Relaxed point defects in HoVO4 (I41/amd)

Each is one defect in a periodic cell, named by the atoms that it adds and removes. Nearby atoms may have rearranged, and its site needn't be the most stable one. Unless it was free, the lattice is the bulk crystal's, which may come from another functional.

Zr in place of one Ho atom (Ho15O64V16Zr, charge +1), relaxed in r2SCAN:
96
Lattice="7.09 -7.09 6.2499 7.09 7.09 6.2499 -7.09 -7.09 6.2499" pbc="T T T"
O -1.315 -1.772 2.802
O 1.312 -1.771 2.802
V -0.001 -1.771 3.904
Ho 3.55 1.776 3.904
O 3.562 -3.083 4.381
O 3.564 -0.462 4.381
O -0.001 -3.085 5.005
O -0.001 -0.458 5.005
Ho 0 -5.314 5.465
V 3.604 -1.773 5.474
O -4.865 -5.314 5.934
O -2.231 -5.315 5.926
O 2.23 -5.317 5.926
O 4.865 -5.315 5.934
O 2.231 1.771 5.926
O 4.865 1.77 5.935
O 4.979 -1.773 6.543
O 2.284 -1.773 6.568
V -3.546 -5.316 7.028
V 3.545 -5.317 7.028
Ho -0.001 -1.771 7.026
Zr 7.088 -1.771 7.027
V 3.545 1.772 7.028
Ho 7.089 5.318 7.03
O -0.001 -6.635 7.483
O 7.089 -6.576 7.49
O 0.001 -4 7.497
O 7.09 -3.882 7.51
O 7.09 0.339 7.512
O 7.091 3.033 7.491
O -3.547 -6.631 8.129
O 3.546 -6.632 8.129
O -3.548 -3.997 8.122
O 3.548 -3.997 8.121
O 3.548 0.452 8.121
O 3.546 3.087 8.13
Ho -3.548 -8.862 8.591
Ho 3.545 -8.862 8.592
V 0 -5.32 8.586
V 7.09 -5.256 8.582
Ho 3.543 -1.772 8.602
V 7.09 1.713 8.584
O 5.808 -1.771 8.956
O 8.371 -1.77 8.959
O -1.311 -8.862 9.095
O 1.308 -8.86 9.096
O -1.316 -1.772 9.053
O 1.315 -1.771 9.054
O -1.311 -5.338 9.69
O 1.311 -5.339 9.691
O 5.778 -5.294 9.674
O 8.401 -5.294 9.674
O 5.779 1.752 9.675
O 8.402 1.752 9.676
V 7.088 -1.77 10.115
V -0.002 -8.861 10.189
Ho 3.54 -5.314 10.153
V -0.001 -1.772 10.154
Ho 3.54 1.77 10.153
Ho 10.64 1.769 10.153
O 3.523 -10.172 10.632
O 3.525 -7.552 10.632
O 3.564 -3.084 10.615
O 10.615 -3.084 10.616
O 3.565 -0.46 10.616
O 10.615 -0.46 10.616
O 7.088 -3.08 11.208
O 7.088 -0.461 11.21
O -0.002 -10.144 11.344
O -0.002 -7.581 11.348
O -0.001 -3.088 11.254
O -0.001 -0.456 11.255
Ho 0 -12.409 11.704
V 3.483 -8.862 11.724
Ho 0.001 -5.316 11.705
Ho 7.09 -5.318 11.713
V 3.551 -1.773 11.719
V 10.627 -1.772 11.72
O 2.225 -5.321 12.185
O 4.86 -5.318 12.176
O 2.109 -8.862 12.796
O 4.803 -8.862 12.817
O 2.229 -1.773 12.81
O 4.865 -1.773 12.821
O 9.313 -1.772 12.822
O 11.949 -1.773 12.811
V 3.545 -5.318 13.278
Ho 7.089 -1.771 13.277
O 7.09 -6.633 13.745
O 7.091 -3.998 13.732
O 3.543 -6.637 14.372
O 3.544 -4.003 14.379
V 7.09 -5.313 14.835
Ho 3.546 -8.862 14.852
O 5.779 -5.295 15.939
O 8.401 -5.297 15.94
